Relaxed crystal structures

Eu2PdSi3 (P6/mmm), relaxed in r2SCAN:
{"group": "P6/mmm", "cell": {"a": 8.291, "c": 4.31}, "sites": [["Eu", "1a", 0, 0, 0], ["Eu", "3f", 0.5, 0, 0], ["Pd", "2d", "1/3", "2/3", 0.5], ["Si", "6m", 0.1644, 0.3288, 0.5]]}

Y2NiSi3 (P6/mmm), relaxed in r2SCAN:
{"group": "P6/mmm", "cell": {"a": 7.911, "c": 4.084}, "sites": [["Y", "1a", 0, 0, 0], ["Y", "3f", 0.5, 0, 0], ["Ni", "2d", "1/3", "2/3", 0.5], ["Si", "6m", 0.1716, 0.3432, 0.5]]}

Y2NiSi3 (C2221), relaxed in r2SCAN:
{"group": "C222_1", "cell": {"a": 13.782, "b": 5.655, "c": 5.656}, "sites": [["Y", "4a", 0.7493, 0, 0], ["Y", "4b", 0, 0.2459, 0.25], ["Ni", "4a", 0.3309, 0, 0], ["Si", "4a", 0.17, 0, 0], ["Si", "8c", 0.4144, 0.2411, 0.2373]]}

Lu2NiSi3 (C2221), relaxed in r2SCAN:
{"group": "C222_1", "cell": {"a": 13.643, "b": 5.521, "c": 5.523}, "sites": [["Lu", "4a", 0.7493, 0, 0], ["Lu", "4b", 0, 0.2454, 0.25], ["Ni", "4a", 0.3302, 0, 0], ["Si", "4a", 0.1699, 0, 0], ["Si", "8c", 0.4147, 0.2409, 0.2368]]}

Gd2NiSi3 (C2221), relaxed in r2SCAN:
{"group": "C222_1", "cell": {"a": 13.839, "b": 5.698, "c": 5.697}, "sites": [["Gd", "4a", 0.7493, 0, 0], ["Gd", "4b", 0, 0.2473, 0.25], ["Ni", "4a", 0.3311, 0, 0], ["Si", "4a", 0.1698, 0, 0], ["Si", "8c", 0.4145, 0.2419, 0.238]]}
